Relaxed structures: P63/mmc Ti3Al(10-10) on Fm-3m NbN(100)

3 cells of Ti3Al(10-10) on 8 of NbN(100), with [0001] along [001]; the film is strained by +2.3% and −4.8% in the plane and +0.7% along its normal. The learned potential PET-MAD placed the film on the substrate, for up to three pairs of terminations. DFT then relaxed up to 6 Å on each side of the interface, with the rest of the substrate held and the rest of the film rigid, and the same atoms of each slab alone.

The interface (18 Al, 48 N, 48 Nb and 54 Ti atoms), relaxed in r2SCAN+rVV10:
168
Lattice="3.1143 3.1143 0 -12.4572 12.4572 0 0 0 40.32" pbc="T T F"
N -3.106 3.116 7.054
N 0.008 3.116 7.054
N -6.221 6.23 7.054
N -3.106 6.23 7.054
N -9.335 9.345 7.054
N -6.221 9.345 7.054
N -12.449 12.459 7.054
N -9.335 12.459 7.054
Nb -1.551 1.558 7.329
Nb -4.666 4.672 7.329
Nb -1.551 4.672 7.329
Nb -7.78 7.786 7.329
Nb -4.666 7.786 7.329
Nb -10.894 10.9 7.329
Nb -7.78 10.9 7.329
Nb -10.894 14.015 7.329
Nb 0.001 0.001 9.252
Nb -3.113 3.116 9.252
Nb 0.001 3.116 9.252
Nb -6.228 6.23 9.252
Nb -3.113 6.23 9.252
Nb -9.342 9.344 9.252
Nb -6.228 9.344 9.252
Nb -9.342 12.458 9.252
N -1.556 1.559 9.439
N 1.558 1.559 9.439
N -4.67 4.673 9.439
N -1.556 4.673 9.439
N -7.785 7.788 9.439
N -4.67 7.788 9.439
N -10.899 10.902 9.439
N -7.785 10.902 9.439
N 0 0 11.605
Nb -1.557 1.557 11.605
Nb 1.557 1.557 11.605
N -3.114 3.114 11.605
N 0 3.114 11.605
Nb -4.671 4.671 11.605
Nb -1.557 4.671 11.605
N -6.229 6.229 11.605
N -3.114 6.229 11.605
Nb -7.786 7.786 11.605
Nb -4.671 7.786 11.605
N -9.343 9.343 11.605
N -6.229 9.343 11.605
Nb -10.9 10.9 11.605
Nb -7.786 10.9 11.605
N -9.343 12.457 11.605
Nb -2.944 3.146 13.735
Nb -0.149 3.181 13.744
N 1.604 4.532 13.711
Nb -3.151 6.427 13.729
Nb -3.191 9.156 13.719
Nb -6.384 9.335 13.744
Nb -12.27 12.416 13.725
Nb -9.557 12.402 13.728
Nb -6.201 12.378 13.722
N 1.535 1.685 13.833
N -4.543 4.692 13.829
N -7.837 13.813 13.848
N -1.563 4.868 13.853
N -4.88 7.742 13.91
N -4.702 10.78 13.923
N -7.888 10.934 13.903
Nb -1.508 1.697 15.836
N 3.071 3.086 15.92
N 0.093 3.251 15.907
N -0.062 6.232 15.946
N -3.209 9.266 15.917
N -6.277 12.353 15.92
N -3.134 6.308 15.968
N -6.317 9.337 16.047
N -9.342 12.473 15.964
Nb 1.525 1.577 16.072
Nb -4.666 4.719 16.07
Nb -1.605 4.693 16.087
Nb -7.763 13.991 16.06
Nb -4.82 7.786 16.175
Nb -7.85 10.838 16.194
Nb -4.709 10.829 16.227
Nb -0.1 3.061 18.023
Nb 0.103 0.283 18.073
Nb -2.866 3.287 18.12
Nb -6.149 6.235 18.081
Nb -9.408 9.483 18.08
N -1.292 4.81 18.247
Nb -3.164 6.004 18.189
N -1.681 7.63 18.199
Nb -9.658 12.451 18.186
N -8.017 13.921 18.192
N 1.63 1.857 18.251
Nb -6.463 9.115 18.327
N -4.918 10.708 18.496
N -7.841 10.956 18.543
N -4.647 7.777 18.554
N -1.486 1.663 19.122
Ti -0.316 4.931 20.145
Ti 1.763 2.877 20.15
Ti -2.021 7.435 20.179
Ti -8.201 13.592 20.17
Ti -4.344 9.442 20.291
Ti -6.191 11.285 20.286
Ti -4.766 6.887 20.685
Ti -8.745 10.859 20.673
Ti -0.763 2.423 20.92
Al -2.764 4.699 21.033
Al -10.938 12.861 21.018
Al -6.826 8.802 21.195
Al 0.887 4.061 22.632
Ti -1.119 6.154 22.646
Al -3.194 8.285 22.574
Al -7.347 12.434 22.57
Ti -9.474 14.503 22.635
Ti -5.266 10.366 22.749
Ti 0.38 1.505 23.437
Ti -1.662 3.55 23.447
Ti -3.765 5.706 23.402
Ti -7.917 9.885 23.447
Ti -9.929 11.865 23.399
Ti -5.746 7.717 23.451
Ti 1.952 3.089 25.156
Ti -0.077 5.124 25.159
Ti -2.201 7.241 25.156
Ti -4.23 9.276 25.159
Ti -6.353 11.394 25.156
Ti -8.382 13.428 25.159
Al -0.619 2.55 25.961
Ti -2.696 4.627 25.978
Al -4.771 6.702 25.961
Ti -6.849 8.779 25.978
Al -8.924 10.855 25.961
Ti -11.001 12.932 25.978
Ti 0.938 4.107 27.619
Al -1.138 6.183 27.635
Ti -3.215 8.259 27.619
Al -5.29 10.335 27.635
Ti -7.367 12.412 27.619
Al -9.443 14.487 27.635
Ti 0.441 1.494 28.441
Ti -1.682 3.608 28.438
Ti -3.711 5.646 28.441
Ti -5.835 7.76 28.438
Ti -7.864 9.799 28.441
Ti -9.987 11.912 28.438
Ti 2 3.043 30.17
Ti -0.114 5.157 30.165
Ti -2.152 7.196 30.17
Ti -4.266 9.309 30.165
Ti -6.305 11.348 30.17
Ti -8.418 13.461 30.165
Al -2.692 4.621 30.929
Al -6.844 8.773 30.929
Al -10.997 12.925 30.929
Ti -0.615 2.546 30.978
Ti -4.767 6.698 30.978
Ti -8.92 10.851 30.978
Al 0.941 4.101 32.646
Ti -1.134 6.176 32.563
Al -3.212 8.253 32.646
Ti -5.286 10.328 32.563
Al -7.364 12.405 32.646
Ti -9.439 14.481 32.563
Ti 0.453 1.474 33.325
Ti -1.684 3.61 33.332
Ti -3.699 5.626 33.325
Ti -5.836 7.762 33.332
Ti -7.852 9.779 33.325
Ti -9.989 11.914 33.332

The slab of Fm-3m NbN(100) alone (48 N and 48 Nb atoms), relaxed in r2SCAN+rVV10:
96
Lattice="3.1143 3.1143 0 -12.4572 12.4572 0 0 0 25.6" pbc="T T F"
N -3.106 3.116 7.157
N 0.008 3.116 7.157
N -6.221 6.23 7.157
N -3.106 6.23 7.157
N -9.335 9.345 7.157
N -6.221 9.345 7.157
N -12.449 12.459 7.157
N -9.335 12.459 7.157
Nb -1.551 1.558 7.432
Nb -4.666 4.672 7.432
Nb -1.551 4.672 7.432
Nb -7.78 7.786 7.432
Nb -4.666 7.786 7.432
Nb -10.894 10.9 7.432
Nb -7.78 10.9 7.432
Nb -10.894 14.015 7.432
Nb 0.001 0.001 9.355
Nb -3.113 3.116 9.355
Nb 0.001 3.116 9.355
Nb -6.228 6.23 9.355
Nb -3.113 6.23 9.355
Nb -9.342 9.344 9.355
Nb -6.228 9.344 9.355
Nb -9.342 12.458 9.355
N -1.556 1.559 9.543
N 1.558 1.559 9.543
N -4.67 4.673 9.543
N -1.556 4.673 9.543
N -7.785 7.788 9.543
N -4.67 7.788 9.543
N -10.899 10.902 9.543
N -7.785 10.902 9.543
N 0 0 11.708
Nb -1.557 1.557 11.708
Nb 1.557 1.557 11.708
N -3.114 3.114 11.708
N 0 3.114 11.708
Nb -4.671 4.671 11.708
Nb -1.557 4.671 11.708
N -6.229 6.229 11.708
N -3.114 6.229 11.708
Nb -7.786 7.786 11.708
Nb -4.671 7.786 11.708
N -9.343 9.343 11.708
N -6.229 9.343 11.708
Nb -10.9 10.9 11.708
Nb -7.786 10.9 11.708
N -9.343 12.457 11.708
Nb 0.146 3.096 13.845
Nb 2.967 3.13 13.841
Nb -2.959 6.218 13.842
Nb -0.158 6.239 13.847
Nb -6.078 9.329 13.841
Nb -3.266 9.356 13.841
Nb -9.187 12.445 13.847
Nb -6.385 12.467 13.839
N -1.577 1.692 13.929
N -1.546 4.53 13.927
N -4.683 4.814 13.928
N -4.655 7.65 13.934
N -7.802 7.923 13.932
N -7.773 10.758 13.93
N -10.912 11.039 13.928
N -10.882 13.877 13.929
N -0.022 0.145 16.058
N 0.018 2.968 16.058
N -3.124 3.26 16.059
Nb -1.408 4.651 16.14
Nb 1.415 4.692 16.144
N -3.084 6.089 16.058
N -6.25 6.362 16.062
Nb -1.682 7.81 16.141
N -6.202 9.209 16.062
N -9.373 9.478 16.059
Nb -7.661 10.873 16.143
Nb -4.801 10.931 16.149
N -9.332 12.313 16.061
Nb -10.762 13.995 16.143
Nb -7.933 14.037 16.143
Nb -4.535 7.754 16.15
Nb 0.005 3.15 18.125
Nb -0.004 6.202 18.125
Nb -3.125 6.276 18.126
Nb -3.122 9.323 18.128
Nb -6.224 9.374 18.128
Nb -6.221 12.421 18.126
Nb -9.33 12.484 18.126
Nb -9.339 15.537 18.125
N -1.538 1.563 18.447
N 1.545 1.553 18.447
N -4.655 4.68 18.448
N -1.575 4.676 18.439
N -10.877 10.899 18.445
N -7.765 7.789 18.462
N -4.693 7.791 18.461
N -7.801 10.897 18.455

The strained slab of P63/mmc Ti3Al(10-10) alone (18 Al and 54 Ti atoms), relaxed in r2SCAN+rVV10:
72
Lattice="3.1143 3.1143 0 -12.4572 12.4572 0 0 0 26.88" pbc="T T F"
Ti 1.816 2.938 6.876
Ti -0.171 4.925 6.876
Ti -2.337 7.09 6.876
Ti -4.323 9.077 6.876
Ti -6.489 11.243 6.876
Ti -8.475 13.229 6.876
Al -2.811 4.45 7.518
Al -6.963 8.603 7.518
Al -11.115 12.755 7.518
Ti -0.735 2.374 7.685
Ti -4.887 6.527 7.685
Ti -9.039 10.679 7.685
Ti -1.253 6.008 9.202
Ti -5.406 10.16 9.202
Ti -9.558 14.312 9.201
Al 0.823 3.931 9.286
Al -3.33 8.084 9.286
Al -7.482 12.236 9.286
Ti 0.277 1.363 10.072
Ti -1.746 3.386 10.072
Ti -3.876 5.515 10.072
Ti -5.898 7.538 10.072
Ti -8.028 9.667 10.072
Ti -10.05 11.691 10.072
Ti 1.838 2.913 11.797
Ti -0.191 4.948 11.8
Ti -2.314 7.066 11.797
Ti -4.343 9.1 11.8
Ti -6.467 11.218 11.797
Ti -8.496 13.253 11.8
Al -0.733 2.374 12.602
Ti -2.81 4.451 12.619
Al -4.885 6.527 12.602
Ti -6.962 8.603 12.619
Al -9.038 10.679 12.602
Ti -11.115 12.756 12.619
Ti 0.824 3.931 14.26
Al -1.252 6.007 14.276
Ti -3.328 8.083 14.26
Al -5.404 10.159 14.276
Ti -7.481 12.236 14.26
Al -9.556 14.312 14.276
Ti 0.327 1.318 15.082
Ti -1.796 3.432 15.079
Ti -3.825 5.47 15.082
Ti -5.948 7.584 15.079
Ti -7.978 9.623 15.082
Ti -10.101 11.737 15.079
Ti 1.886 2.868 16.812
Ti -0.227 4.981 16.807
Ti -2.266 7.02 16.812
Ti -4.38 9.133 16.807
Ti -6.418 11.172 16.812
Ti -8.532 13.286 16.807
Ti -0.729 2.37 17.619
Al -2.806 4.445 17.57
Ti -4.881 6.523 17.619
Al -6.958 8.597 17.57
Ti -9.033 10.675 17.619
Al -11.11 12.75 17.57
Ti -1.247 6 19.204
Ti -5.4 10.153 19.204
Ti -9.552 14.305 19.204
Al 0.827 3.925 19.287
Al -3.325 8.077 19.287
Al -7.478 12.23 19.287
Ti 0.339 1.298 19.966
Ti -1.798 3.434 19.973
Ti -3.813 5.451 19.966
Ti -5.95 7.586 19.973
Ti -7.965 9.603 19.966
Ti -10.102 11.739 19.973

The interface (18 Al, 48 N, 48 Nb and 54 Ti atoms), relaxed in r2SCAN+rVV10:
168
Lattice="3.1143 3.1143 0 -12.4572 12.4572 0 0 0 40.32" pbc="T T F"
N -3.106 3.116 6.861
N 0.008 3.116 6.861
N -6.221 6.23 6.861
N -3.106 6.23 6.861
N -9.335 9.345 6.861
N -6.221 9.345 6.861
N -12.449 12.459 6.861
N -9.335 12.459 6.861
Nb -1.551 1.558 7.136
Nb -4.666 4.672 7.136
Nb -1.551 4.672 7.136
Nb -7.78 7.786 7.136
Nb -4.666 7.786 7.136
Nb -10.894 10.9 7.136
Nb -7.78 10.9 7.136
Nb -10.894 14.015 7.136
Nb 0.001 0.001 9.059
Nb -3.113 3.116 9.059
Nb 0.001 3.116 9.059
Nb -6.228 6.23 9.059
Nb -3.113 6.23 9.059
Nb -9.342 9.344 9.059
Nb -6.228 9.344 9.059
Nb -9.342 12.458 9.059
N -1.556 1.559 9.246
N 1.558 1.559 9.246
N -4.67 4.673 9.246
N -1.556 4.673 9.246
N -7.785 7.788 9.246
N -4.67 7.788 9.246
N -10.899 10.902 9.246
N -7.785 10.902 9.246
N 0 0 11.412
Nb -1.557 1.557 11.412
Nb 1.557 1.557 11.412
N -3.114 3.114 11.412
N 0 3.114 11.412
Nb -4.671 4.671 11.412
Nb -1.557 4.671 11.412
N -6.229 6.229 11.412
N -3.114 6.229 11.412
Nb -7.786 7.786 11.412
Nb -4.671 7.786 11.412
N -9.343 9.343 11.412
N -6.229 9.343 11.412
Nb -10.9 10.9 11.412
Nb -7.786 10.9 11.412
N -9.343 12.457 11.412
Nb -3.131 3.325 13.538
N -4.602 7.695 13.515
N -4.802 11.004 13.515
Nb -6.448 12.473 13.548
N -10.82 13.923 13.494
N -1.637 1.698 13.555
Nb 0.096 3.079 13.649
Nb 3.016 3.208 13.605
N -1.403 4.685 13.632
Nb -3.13 6.044 13.596
N -1.758 7.801 13.575
Nb -6.187 9.272 13.627
Nb -3.233 9.436 13.62
N -10.925 11.084 13.609
Nb -9.146 12.447 13.571
N -7.797 10.743 13.652
Nb 1.47 1.636 15.647
Nb 1.603 4.599 15.706
Nb -4.556 4.679 15.746
N -0.001 6.104 15.707
Nb -7.703 7.719 15.656
Nb -4.731 7.857 15.686
N -9.217 9.349 15.715
Nb -1.709 4.701 15.836
N -6.178 6.196 15.844
N -3.134 6.354 15.822
N -9.469 12.478 15.755
Nb -7.776 13.893 15.809
N -0.09 3.172 15.854
N -6.274 9.409 15.88
Nb -7.786 11.024 15.877
N -9.3 15.512 15.855
N 1.528 1.578 17.797
N -4.702 7.826 17.836
Nb -3.185 3.236 17.855
N 1.507 4.712 17.909
N -4.77 4.783 17.89
N -7.743 7.752 17.86
Nb -6.262 12.436 17.87
N -1.574 4.723 18.023
Nb -9.352 12.474 17.99
N -7.807 14.034 17.964
Nb 0.024 3.089 18.06
Nb -3.195 6.306 18.127
Nb -6.198 9.317 18.149
N -7.81 10.885 18.073
Nb 3.076 3.15 18.165
Nb -6.259 6.263 18.436
Ti -1.817 1.821 19.943
Al -4.423 4.433 19.999
Al -4.981 11.206 19.995
Ti -7.628 13.839 19.967
Ti -1.616 4.742 20.096
Ti -7.79 10.887 20.12
Al 3.068 3.153 20.726
Ti 0.388 2.725 20.929
Ti -9.836 12.937 20.936
Ti -3.592 6.715 20.999
Ti -5.826 8.938 21.005
Ti -6.264 6.265 21.095
Ti -3.131 3.135 22.372
Ti -9.399 9.4 22.37
Ti -1.109 1.112 22.8
Ti -5.075 5.078 22.766
Ti -7.455 7.459 22.768
Ti -11.422 11.425 22.805
Ti -4.706 7.823 23.305
Al 1.52 1.596 23.39
Ti -0.567 3.685 23.409
Al -2.565 5.683 23.413
Al -6.853 9.97 23.413
Ti -8.854 11.973 23.403
Ti -0.037 0.039 25.088
Al -2.112 2.115 25.105
Ti -4.189 4.191 25.088
Al -6.265 6.267 25.105
Ti -8.341 8.344 25.088
Al -10.417 10.42 25.105
Ti 0.458 2.654 25.907
Ti -1.572 4.693 25.91
Ti -3.695 6.807 25.907
Ti -5.724 8.845 25.91
Ti -7.847 10.959 25.907
Ti -9.877 12.998 25.91
Ti -3.128 3.132 27.635
Ti 2.015 4.212 27.633
Ti -7.28 7.285 27.635
Ti -2.137 8.364 27.633
Ti -11.433 11.437 27.635
Ti -6.29 12.517 27.633
Al -0.556 3.673 28.437
Al -4.708 7.825 28.437
Al -8.86 11.977 28.437
Ti 1.52 1.597 28.455
Ti -2.633 5.75 28.455
Ti -6.785 9.902 28.455
Ti -2.112 2.114 30.081
Al 3.076 3.151 30.094
Ti -6.264 6.266 30.081
Al -1.077 7.304 30.094
Ti -10.416 10.419 30.081
Al -5.229 11.456 30.094
Ti 0.488 2.628 30.917
Ti -1.601 4.719 30.913
Ti -3.664 6.78 30.917
Ti -5.753 8.871 30.913
Ti -7.817 10.933 30.917
Ti -9.906 13.023 30.913
Ti -1.048 1.053 32.581
Ti -3.156 3.165 32.577
Ti -5.2 5.206 32.581
Ti -7.309 7.317 32.577
Ti -9.352 9.358 32.581
Ti -11.461 11.47 32.577
Al 1.526 1.594 33.413
Ti -0.552 3.672 33.441
Al -2.626 5.746 33.413
Ti -4.705 7.825 33.441
Al -6.779 9.899 33.413
Ti -8.857 11.977 33.441

The strained slab of P63/mmc Ti3Al(10-10) alone (18 Al and 54 Ti atoms), relaxed in r2SCAN+rVV10:
72
Lattice="3.1143 3.1143 0 -12.4572 12.4572 0 0 0 26.88" pbc="T T F"
Ti -2.046 2.139 6.721
Ti -6.199 6.292 6.721
Ti -10.352 10.444 6.73
Al 0.034 0.06 6.774
Al -4.118 4.212 6.772
Al -8.269 8.363 6.774
Ti 0.551 2.657 7.596
Ti -1.504 4.712 7.607
Ti -3.597 6.805 7.594
Ti -5.652 8.861 7.609
Ti -7.748 10.956 7.594
Ti -9.81 13.018 7.607
Ti -1.013 1.107 9.315
Ti -3.112 3.205 9.321
Ti -5.166 5.259 9.314
Ti -7.264 7.357 9.322
Ti -9.317 9.41 9.317
Ti -11.418 11.511 9.323
Al 1.576 1.632 10.076
Ti -0.5 3.707 10.148
Al -2.576 5.784 10.076
Ti -4.651 7.858 10.148
Al -6.728 9.936 10.077
Ti -8.803 12.011 10.144
Ti 0.02 0.074 11.764
Al -2.056 2.15 11.78
Ti -4.133 4.226 11.764
Al -6.208 6.302 11.78
Ti -8.285 8.379 11.764
Al -10.361 10.455 11.78
Ti 0.514 2.689 12.583
Ti -1.515 4.728 12.586
Ti -3.638 6.842 12.583
Ti -5.668 8.88 12.586
Ti -7.791 10.994 12.583
Ti -9.82 13.033 12.586
Ti -1.043 1.133 14.308
Ti -3.072 3.167 14.311
Ti -5.195 5.285 14.308
Ti -7.224 7.319 14.311
Ti -9.347 9.437 14.308
Ti -11.376 11.472 14.311
Ti 1.576 1.632 15.13
Al -0.499 3.708 15.113
Ti -2.576 5.785 15.13
Al -4.652 7.86 15.113
Ti -6.729 9.937 15.13
Al -8.804 12.012 15.113
Al 0.018 0.072 16.769
Ti -2.055 2.149 16.756
Al -4.135 4.225 16.769
Ti -6.208 6.301 16.756
Al -8.287 8.377 16.769
Ti -10.36 10.454 16.756
Ti 0.544 2.663 17.592
Ti -1.545 4.754 17.589
Ti -3.608 6.816 17.592
Ti -5.697 8.906 17.589
Ti -7.761 10.968 17.592
Ti -9.849 13.058 17.589
Ti -0.991 1.088 19.256
Ti -3.1 3.2 19.252
Ti -5.144 5.241 19.256
Ti -7.252 7.352 19.252
Ti -9.296 9.393 19.256
Ti -11.405 11.505 19.252
Al 1.583 1.629 20.088
Ti -0.496 3.708 20.116
Al -2.57 5.781 20.088
Ti -4.648 7.86 20.116
Al -6.722 9.934 20.088
Ti -8.801 12.012 20.116
